Relaxed surfaces of Y2Ti2O5S2 (I4/mmm)

Miller indices refer to the conventional cell with roughly a = 3.8 Å, c = 23.1 Å. A slab's termination, or an adsorbate's site, needn't be the most stable one. Unless it was free, the lattice is the bulk crystal's, which may come from another functional.

A (103) slab (20 O, 8 S, 8 Ti and 8 Y atoms), relaxed in r2SCAN:
44
Lattice="3.7697 0 0 -1.8848 12.7993 0 0 0 29.5988" pbc="T T F"
S 1.885 4.624 7.782
O 1.885 11.162 9.188
Ti 1.885 6.354 9.272
O 1.885 8.262 9.256
O 0 6.284 9.531
Y 0 3.983 9.81
Y 0 12.119 9.9
Ti 1.885 9.625 10.32
S 1.885 1.975 10.572
O 1.885 5.054 10.713
O 0 10.009 10.729
S 1.885 12.152 11.952
O 0 4.078 12.224
O 1.885 9.015 12.342
Ti 1.885 4.586 12.523
Y 0 1.888 13.08
Y 0 10.399 13.079
O 1.885 6.146 13.367
O 1.885 3.09 13.724
Ti 1.885 7.896 13.866
O 0 8.226 14.115
S 1.885 0.267 14.468
S 1.885 10.343 15.131
O 0 2.384 15.484
Ti 1.885 2.714 15.732
O 1.885 7.52 15.875
O 1.885 4.464 16.231
Y 0 0.211 16.52
Y 0 8.722 16.519
Ti 1.885 6.024 17.076
O 1.885 1.595 17.257
O 0 6.532 17.375
S 0 11.258 17.647
O 0 0.601 18.869
O 1.885 5.556 18.885
S 1.885 8.635 19.027
Ti 1.885 0.985 19.279
Y 1.885 11.291 19.699
Y 0 6.627 19.789
O 0 4.326 20.068
O 1.885 2.348 20.342
Ti 1.885 4.256 20.327
O 0 12.247 20.411
S 1.885 5.987 21.817

A (110) slab (20 O, 8 S, 8 Ti and 8 Y atoms), relaxed in r2SCAN:
44
Lattice="5.3311 0 0 -2.6656 11.4825 0 0 0 25.9622" pbc="T T F"
O 1.518 2.288 7.946
O -1.148 9.195 7.946
S -0.18 4.596 8.805
S 2.485 6.886 8.805
O 0.027 0 8.919
Ti 0.254 1.808 9.04
Y 2.524 3.915 9.044
Y -0.141 7.567 9.044
Ti 2.919 9.675 9.04
O 3.86 2.314 10.165
O 1.194 9.168 10.165
O 1.231 2.298 10.52
O -1.435 9.185 10.52
O 2.755 0 11.646
Ti 2.781 1.797 11.636
Y -0.07 3.857 11.627
S 2.589 4.745 11.644
S -0.077 6.737 11.644
Y 2.596 7.626 11.627
Ti 0.115 9.686 11.636
O 4.096 2.303 12.868
O 1.43 9.179 12.868
O 1.43 2.303 13.094
O -1.235 9.179 13.094
O 0.09 0 14.316
Ti 0.115 1.797 14.326
Y 2.596 3.857 14.336
S -0.077 4.745 14.318
S 2.589 6.737 14.318
Y -0.07 7.626 14.336
Ti 2.781 9.686 14.326
O 3.896 2.298 15.442
O 1.231 9.185 15.442
O 1.194 2.314 15.797
O -1.472 9.168 15.797
Ti 2.919 1.808 16.922
Y -0.141 3.915 16.918
Y 2.524 7.567 16.918
Ti 0.254 9.675 16.922
O 2.693 0 17.043
S 2.485 4.596 17.157
S -0.18 6.886 17.157
O 4.184 2.288 18.016
O 1.518 9.195 18.016

A (310) slab (45 O, 18 S, 18 Ti and 18 Y atoms), relaxed in r2SCAN:
99
Lattice="11.9207 0 0 5.9604 11.4825 0 0 0 26.0287" pbc="T T F"
S 11.476 7.81 7.437
O 6.281 2.325 7.608
O 12.326 2.125 7.654
O 10.912 11.317 8.007
S 4.733 4.79 8.136
Ti 4.865 1.632 8.315
Y 10.877 3.518 8.297
Ti 10.669 9.61 8.521
Y 4.671 7.331 8.611
O 3.026 2.096 8.741
O 9.022 2.404 8.803
O 14.883 8.794 8.945
O 8.979 9.276 9.041
Ti 1.25 1.663 9.126
S 7.2 7.078 9.222
Y 7.063 3.578 9.253
S 13.039 4.813 9.292
O 7.075 11.316 9.255
Y 13.097 7.589 9.623
Ti 7.194 9.577 9.697
O 5.381 2.182 10.031
O 11.333 2.27 10.039
O 5.341 9.114 10.032
O 11.417 9.166 10.139
Ti 9.505 1.724 10.435
Y 3.538 3.78 10.395
S 9.514 4.881 10.385
O 15.421 11.396 10.403
Ti 15.428 9.595 10.538
Y 9.512 7.671 10.762
S 3.561 6.632 10.852
O 1.793 2.284 11.101
O 7.754 2.261 11.151
O 13.723 9.151 11.34
O 7.713 9.211 11.378
Y 11.922 3.823 11.672
S 5.984 4.697 11.688
Ti 5.987 1.773 11.875
S 11.895 6.78 11.929
Y 5.946 7.629 11.957
Ti 11.965 9.656 12.022
O 11.974 11.455 11.95
O 4.179 2.275 12.332
O 10.103 2.33 12.299
O 16.105 9.16 12.437
O 10.139 9.216 12.5
Ti 2.356 1.793 12.791
Y 8.346 3.829 12.848
O 2.384 0 13.014
S 14.297 4.663 12.972
S 8.352 6.819 13.057
Y 14.303 7.653 13.18
Ti 8.373 9.689 13.238
O 12.51 2.266 13.528
O 6.544 2.323 13.591
O 6.55 9.207 13.696
O 12.546 9.153 13.73
Ti 10.684 1.827 14.006
O 10.675 0.027 14.079
Y 4.782 3.854 14.071
S 10.755 4.702 14.1
Ti 16.662 9.709 14.154
S 4.745 6.786 14.34
Y 10.728 7.659 14.357
O 3.015 2.271 14.65
O 8.926 2.331 14.689
O 8.936 9.199 14.928
O 14.895 9.222 14.878
S 7.168 4.851 15.177
Y 13.138 3.811 15.266
Ti 7.221 1.888 15.49
O 7.229 0.087 15.626
S 13.135 6.601 15.644
Y 7.191 7.702 15.634
Ti 13.145 9.758 15.594
O 11.233 2.317 15.89
O 5.388 2.368 15.997
O 11.317 9.212 15.989
O 5.347 9.301 15.998
Ti 3.535 1.905 16.331
Y 9.552 3.893 16.406
S 9.611 6.669 16.737
O 3.654 0.167 16.774
S 3.529 4.405 16.806
Y 15.586 7.904 16.775
Ti 9.478 9.82 16.903
O 1.749 2.207 16.988
O 7.767 2.689 17.084
O 13.628 9.078 17.226
O 7.702 9.386 17.287
Y 6.058 4.151 17.417
Ti 11.981 1.873 17.508
Y 11.772 7.964 17.732
Ti 5.863 9.85 17.713
S 5.995 6.693 17.893
O 11.738 0.165 18.022
O 16.369 9.158 18.42
O 10.324 9.358 18.374
S 11.173 3.673 18.592
